Relaxed structures from a DFT study of the etch step CH3Cl(g) → CH3 (on 3 Nb) + Cl (on 3 Nb) (CH3Cl breaking its C-Cl bond) on bare Nb(110)

They can include metastable forms and reference structures, such as a clean host or a free molecule. Learned potentials proposed many of the starting structures, and made any amorphous part.

A slab (CClH3Nb64), relaxed in r2SCAN+rVV10 with the first 32 atoms held:
69
Lattice="11.4108 0 0 -3.8036 10.7582 0 0 0 25" pbc="T T F"
Nb 0.951 1.345 6
Nb 3.804 1.345 6
Nb 6.656 1.345 6
Nb 9.509 1.345 6
Nb 0 4.034 6
Nb 2.853 4.034 6
Nb 5.705 4.034 6
Nb 8.558 4.034 6
Nb -0.951 6.724 6
Nb 1.902 6.724 6
Nb 4.755 6.724 6
Nb 7.607 6.724 6
Nb -1.902 9.413 6
Nb 0.951 9.413 6
Nb 3.804 9.413 6
Nb 6.656 9.413 6
Nb 0 0 8.329
Nb 2.853 0 8.329
Nb 5.705 0 8.329
Nb 8.558 0 8.329
Nb -0.951 2.69 8.329
Nb 1.902 2.69 8.329
Nb 4.755 2.69 8.329
Nb 7.607 2.69 8.329
Nb -1.902 5.379 8.329
Nb 0.951 5.379 8.329
Nb 3.804 5.379 8.329
Nb 6.656 5.379 8.329
Nb -2.853 8.069 8.329
Nb 0 8.069 8.329
Nb 2.853 8.069 8.329
Nb 5.705 8.069 8.329
Nb 2.853 4.034 10.647
Nb -1.901 9.412 10.645
Nb 0.947 1.342 10.651
Nb 3.808 1.346 10.653
Nb 6.656 1.344 10.659
Nb 9.508 1.345 10.661
Nb 0.005 4.023 10.653
Nb 5.719 4.03 10.671
Nb 8.56 4.032 10.67
Nb -0.947 6.718 10.653
Nb 1.898 6.726 10.655
Nb 4.75 6.729 10.698
Nb 7.612 6.716 10.696
Nb 0.945 9.422 10.653
Nb 3.799 9.414 10.667
Nb 6.644 9.416 10.668
Nb -2.778 8.052 12.847
Nb 5.667 0.026 12.9
Nb 11.387 0.002 12.89
Nb -0.915 2.658 12.902
Nb 1.908 2.688 12.892
Nb 4.772 2.684 12.888
Nb 7.591 2.693 12.9
Nb -1.853 5.344 12.904
Nb 0.96 5.362 12.892
Nb 3.738 5.398 12.869
Nb -0.015 8.081 12.897
Nb 2.806 8.097 12.899
Nb 4.766 10.745 12.897
Nb -0.962 10.757 12.895
Nb 6.708 5.338 12.982
Nb 5.643 8.092 12.976
Cl 6.012 6.681 15.172
H 8.327 7.042 15.717
C 7.422 7.132 16.316
H 7.223 8.151 16.633
H 7.386 6.413 17.129

A slab (CClH3Nb64), relaxed in r2SCAN+rVV10 with the first 32 atoms held:
69
Lattice="11.4108 0 0 -3.8036 10.7582 0 0 0 25" pbc="T T F"
Nb 0.951 1.345 6
Nb 3.804 1.345 6
Nb 6.656 1.345 6
Nb 9.509 1.345 6
Nb 0 4.034 6
Nb 2.853 4.034 6
Nb 5.705 4.034 6
Nb 8.558 4.034 6
Nb -0.951 6.724 6
Nb 1.902 6.724 6
Nb 4.755 6.724 6
Nb 7.607 6.724 6
Nb -1.902 9.413 6
Nb 0.951 9.413 6
Nb 3.804 9.413 6
Nb 6.656 9.413 6
Nb 0 0 8.329
Nb 2.853 0 8.329
Nb 5.705 0 8.329
Nb 8.558 0 8.329
Nb -0.951 2.69 8.329
Nb 1.902 2.69 8.329
Nb 4.755 2.69 8.329
Nb 7.607 2.69 8.329
Nb -1.902 5.379 8.329
Nb 0.951 5.379 8.329
Nb 3.804 5.379 8.329
Nb 6.656 5.379 8.329
Nb -2.853 8.069 8.329
Nb 0 8.069 8.329
Nb 2.853 8.069 8.329
Nb 5.705 8.069 8.329
Nb 0.001 4.034 10.647
Nb 6.658 9.412 10.645
Nb 0.954 1.346 10.652
Nb 3.802 1.344 10.659
Nb 6.654 1.345 10.662
Nb 9.504 1.343 10.651
Nb 2.865 4.03 10.669
Nb 5.706 4.033 10.669
Nb 8.563 4.022 10.653
Nb -0.954 6.726 10.654
Nb 1.897 6.73 10.698
Nb 4.76 6.715 10.695
Nb 7.614 6.717 10.653
Nb -1.909 9.423 10.653
Nb 0.946 9.414 10.668
Nb 3.792 9.415 10.67
Nb 5.785 8.047 12.847
Nb 2.813 0.027 12.901
Nb 8.534 0.001 12.888
Nb -0.944 2.688 12.892
Nb 1.92 2.683 12.887
Nb 4.736 2.696 12.9
Nb 7.641 2.66 12.903
Nb 6.706 5.34 12.902
Nb -1.887 5.358 12.892
Nb 0.883 5.4 12.871
Nb -0.048 8.096 12.899
Nb 8.543 8.08 12.896
Nb 1.913 10.744 12.896
Nb 7.595 10.757 12.896
Nb 3.854 5.342 12.982
Nb 2.791 8.09 12.975
Cl 3.167 6.669 15.175
H 5.033 7.999 15.902
H 5.297 6.234 16.204
C 4.614 7.074 16.293
H 4.197 7.187 17.29
